Relaxed point defects in KZnCuTiSSe3 (Ama2)

Each is one defect in a periodic cell, named by the atoms that it adds and removes. Nearby atoms may have rearranged, and its site needn't be the most stable one. Unless it was free, the lattice is the bulk crystal's, which may come from another functional.

P in place of one S atom (Cu8K8PS7Se24Ti8Zn8, charge +1), loosely relaxed in r2SCAN:
64
Lattice="-7.6032 -9.7859 2.7788 7.6032 -9.7859 2.7788 0 9.7859 8.3364" pbc="T T T"
Zn -0.028 0.034 0.319
Se -0.006 -2.107 1.497
Ti 1.808 -7.587 2.648
Cu -2.074 -2.174 2.795
Zn -0.043 -9.818 2.92
Zn 3.799 -9.745 2.897
Ti -5.68 -7.564 2.877
Zn -3.825 -9.814 2.981
Se 3.807 -7.57 4.003
Se 3.652 -11.871 4.067
Se -0.08 -7.698 4.122
Se -2.352 -4.198 4.1
K 2.166 -3.816 4.063
Se -3.904 -11.917 4.19
Se 0.022 -11.891 4.182
Se -3.758 -7.775 4.302
S -2.02 -0.419 4.261
P 1.768 0.62 4.613
Zn -0.036 -0.599 5.424
Cu 1.912 -7.729 5.528
Ti -2.152 -2.385 5.54
Cu -1.942 -11.761 5.616
Cu -5.717 -7.611 5.771
Zn -3.831 -0.017 5.766
Zn 3.769 0.09 5.886
Se 0.365 1.67 6.442
Se -0.087 -2.487 6.834
K 1.753 -13.28 6.901
K -1.569 -6.098 6.913
K 5.532 -6.124 6.911
Se 1.997 -5.706 6.897
Se -5.235 -5.418 6.89
Se -1.923 -13.806 6.96
Se -3.993 -2.062 7.033
Se 3.706 -2.053 7.007
Se -0.046 -17.386 7.055
S -1.976 -9.983 7.102
S 1.904 -9.497 7.053
Cu 1.992 1.863 8.25
Ti 1.991 -7.555 8.33
Ti -1.945 -11.935 8.372
Ti -5.163 -7.119 8.443
Cu -1.97 -2.093 8.363
Cu 5.713 -1.978 8.392
Zn -0.023 -9.708 8.48
Se 1.586 3.949 9.416
Se 0.04 -11.809 9.713
Se 3.959 -7.697 9.729
Se 0.052 -7.615 9.734
Se -1.929 -4.105 9.729
Se 5.762 -4.051 9.691
K 1.905 -3.635 9.763
K -5.825 -3.293 9.765
S -1.942 -0.294 9.837
S 1.875 0.189 9.808
K -2.02 3.631 9.755
Se -3.394 -7.653 9.945
S 5.747 -0.219 9.895
S -5.743 0.275 9.934
Ti -1.936 -2.243 11.128
Ti 5.69 -2.202 11.127
Cu 1.992 -7.753 11.194
Se 2 -5.725 12.549
K -1.653 -6.114 12.567

P in place of one S atom (Cu8K8PS7Se24Ti8Zn8, atomic moments summing to 0.7 μB), relaxed in r2SCAN:
64
Lattice="-7.6032 -9.7859 2.7788 7.6032 -9.7859 2.7788 0 9.7859 8.3364" pbc="T T T"
Zn -0.004 0.015 0.165
Se 0.069 -2.086 1.388
Ti -5.687 -7.569 2.759
Ti 1.892 -7.554 2.806
Cu -1.899 -2.025 2.819
Zn -3.828 -9.83 2.935
Zn 0.001 -9.777 2.956
Zn 3.796 -9.779 2.967
Se -1.89 -4.072 4.145
Se -3.84 -11.927 4.168
Se 0.086 -11.886 4.164
Se 3.736 -11.886 4.179
Se -3.775 -7.757 4.209
Se -0.086 -7.68 4.176
Se 3.857 -7.677 4.189
K 1.894 -3.478 4.19
S -1.932 -0.256 4.3
P 1.911 0.2 4.262
Cu -1.871 -11.816 5.602
Cu -5.776 -7.832 5.587
Cu 1.879 -7.751 5.598
Ti -1.918 -2.212 5.563
Ti 1.9 2.167 5.597
Zn -3.816 0.013 5.728
Zn 0.026 0.017 5.667
Zn 3.765 0.004 5.678
Se -0.083 -17.405 6.874
Se -1.852 -13.856 6.933
Se -5.78 -5.773 6.892
Se 1.875 -5.698 6.912
Se 0.041 -2.079 6.946
Se 3.768 -2.107 6.946
K 1.852 -13.407 6.976
K -1.944 -6.228 6.969
K 5.782 -6.199 6.986
Se -3.879 -2.093 6.957
Se -0.066 2.096 6.993
S -1.865 -10.044 7.088
S 1.889 -9.517 7.085
Ti 1.896 -7.546 8.338
Ti -1.868 -11.995 8.356
Cu -1.913 -2.02 8.377
Cu 5.708 -2.035 8.388
Cu 1.904 2.051 8.403
Zn 0.003 -9.766 8.534
Se -0.059 -7.656 9.743
Se 3.876 -7.663 9.706
Se -1.865 -4.065 9.682
Se 5.698 -4.072 9.717
K -5.735 -3.698 9.722
K 1.946 -3.601 9.71
K -1.848 3.583 9.727
Se 1.885 4.096 9.736
Se 0.087 -11.867 9.76
Se -3.727 -7.688 9.762
S -5.71 0.255 9.837
S -1.908 -0.252 9.864
S 5.698 -0.25 9.864
S 1.902 0.271 9.874
Cu 1.925 -7.746 11.137
Ti -1.878 -2.219 11.122
Ti 5.702 -2.209 11.133
K -2.022 -6.182 12.495
Se 2.007 -5.707 12.477

P in place of one S atom (Cu20K20PS19Se60Ti20Zn20, charge -1), relaxed in r2SCAN:
160
Lattice="0 9.7859 13.8941 0 -9.7859 13.8941 15.2064 9.7859 2.7788" pbc="T T T"
Zn 0.002 0.012 0.17
Se 3.868 2.125 1.355
Cu 1.901 2.005 2.808
P 1.905 0.223 4.217
K 5.519 3.542 4.21
Se 11.324 7.682 4.159
Ti 1.901 2.189 5.551
Cu 13.284 7.764 5.597
Zn 0.088 0.002 5.658
Zn 3.718 0.005 5.663
Se 7.543 2.112 6.944
Se 5.706 5.72 6.914
Se 13.28 5.715 6.927
Se 0.032 -2.104 6.961
Se 3.877 2.088 6.974
K 9.521 6.194 6.962
S 13.28 9.523 7.087
Ti 5.699 7.575 8.338
Cu 1.897 2.049 8.378
Cu 9.503 2.035 8.372
Ti 13.288 7.577 8.356
Zn 7.602 9.79 8.507
Zn 11.399 9.788 8.512
K 1.903 -3.561 9.699
K 5.65 3.577 9.693
K 13.315 3.641 9.73
Se 1.9 4.098 9.722
Se 9.507 4.084 9.703
Se 3.733 7.688 9.724
Se 7.669 7.683 9.719
Se 11.315 7.69 9.743
Se 11.461 11.904 9.723
Se 15.129 11.872 9.747
S 5.706 -0.251 9.864
S 1.902 0.27 9.862
Ti 5.704 -2.212 11.13
Ti 1.901 2.232 11.124
Ti 9.505 2.223 11.12
Cu 5.704 7.767 11.145
Cu 9.498 11.828 11.15
Cu 13.288 7.757 11.166
Zn 0.008 0.006 11.291
Zn 3.797 0.007 11.29
Zn 7.606 0 11.289
Se 1.898 -5.685 12.446
Se 0.07 -2.102 12.509
Se 3.733 -2.1 12.509
Se 7.674 -2.099 12.515
Se 3.871 2.113 12.51
Se 7.535 2.112 12.5
Se 11.471 2.11 12.509
Se 5.705 5.712 12.465
Se 13.289 5.707 12.5
K 1.901 6.198 12.523
K 9.51 6.2 12.516
K 13.355 13.363 12.474
S 5.712 9.538 12.626
S 13.305 9.532 12.642
S 9.509 10.051 12.63
Ti 1.9 -7.544 13.877
Cu 5.702 -2.019 13.934
Cu 1.897 2.047 13.931
Cu 9.498 2.04 13.928
Ti 5.711 7.572 13.891
Ti 13.304 7.573 13.911
Ti 9.502 12.012 13.9
Zn 3.804 9.799 14.061
Zn 7.609 9.788 14.065
Zn 11.407 9.791 14.069
Se 13.303 15.5 15.245
Se 5.702 -4.07 15.257
K 1.901 -3.656 15.329
K 5.689 3.627 15.307
K 13.328 3.606 15.307
Se 1.9 4.097 15.258
Se 9.504 4.086 15.259
Se 0.047 7.69 15.279
Se 3.75 7.691 15.276
Se 7.682 7.68 15.274
Se 11.336 7.691 15.297
Se 7.536 11.893 15.287
Se 11.471 11.9 15.283
Se 15.134 11.899 15.286
S 5.702 -0.247 15.414
S 13.298 -0.248 15.407
S 1.902 0.273 15.414
S 9.503 0.262 15.406
Ti 5.7 -2.213 16.678
Ti 1.901 2.24 16.679
Ti 9.504 2.223 16.676
Cu 5.72 7.771 16.709
Cu 13.311 7.769 16.714
Cu 9.505 11.825 16.709
Ti 13.295 17.358 16.671
Zn 3.8 0.007 16.849
Zn 7.606 -0.001 16.842
Zn 11.402 0.003 16.844
Zn 0.006 0.007 16.85
Se 1.901 -5.694 18.018
Se 15.139 2.125 18.028
Se 5.723 5.719 18.039
Se 13.304 5.717 18.038
Se 9.515 13.872 18.04
Se 0.07 -2.1 18.062
Se 3.734 -2.099 18.062
Se 7.671 -2.101 18.061
Se 3.869 2.113 18.063
Se 7.532 2.107 18.055
Se 11.467 2.109 18.065
K 9.488 6.196 18.087
K 1.902 6.401 18.082
K 13.306 13.408 18.088
S 5.728 9.527 18.202
S 13.311 9.54 18.195
S 9.516 10.049 18.188
Cu 5.703 -2.015 19.485
Cu 1.897 2.038 19.482
Cu 9.496 2.039 19.485
Ti 5.717 7.58 19.47
Ti 13.308 7.574 19.459
Ti 9.508 12.01 19.457
Zn 7.611 9.784 19.624
Zn 11.409 9.791 19.625
K 1.903 -3.712 20.809
K 5.696 3.64 20.849
Se 1.897 4.087 20.802
Se 9.489 4.086 20.813
Se 11.341 7.688 20.843
Se 11.476 11.895 20.846
Se 15.136 11.899 20.839
K 13.491 3.543 20.881
Se 3.767 7.683 20.855
Se 7.691 7.688 20.857
S 5.701 -0.245 20.968
S 1.899 0.263 20.964
S 9.495 0.264 20.966
Ti 1.898 2.231 22.225
Ti 9.497 2.226 22.233
Cu 5.719 7.763 22.279
Cu 13.31 7.773 22.266
Zn 0.004 0.005 22.404
Zn 3.798 0.005 22.4
Se 0.066 -2.101 23.618
Se 3.869 2.116 23.609
Se 7.528 2.11 23.62
Se 5.716 5.711 23.612
Se 13.3 5.721 23.587
K 9.5 6.187 23.625
S 9.506 10.046 23.747
S 13.306 9.542 23.751
Cu 1.898 2.04 25.029
Ti 13.305 7.574 25.012
Zn 11.405 9.789 25.183
K 5.683 3.601 26.418
Se 9.496 4.089 26.377
Se 11.334 7.683 26.394
Se 15.134 11.901 26.389
S 1.901 0.264 26.514
Cu 13.304 7.769 27.819
K 9.504 6.183 29.198
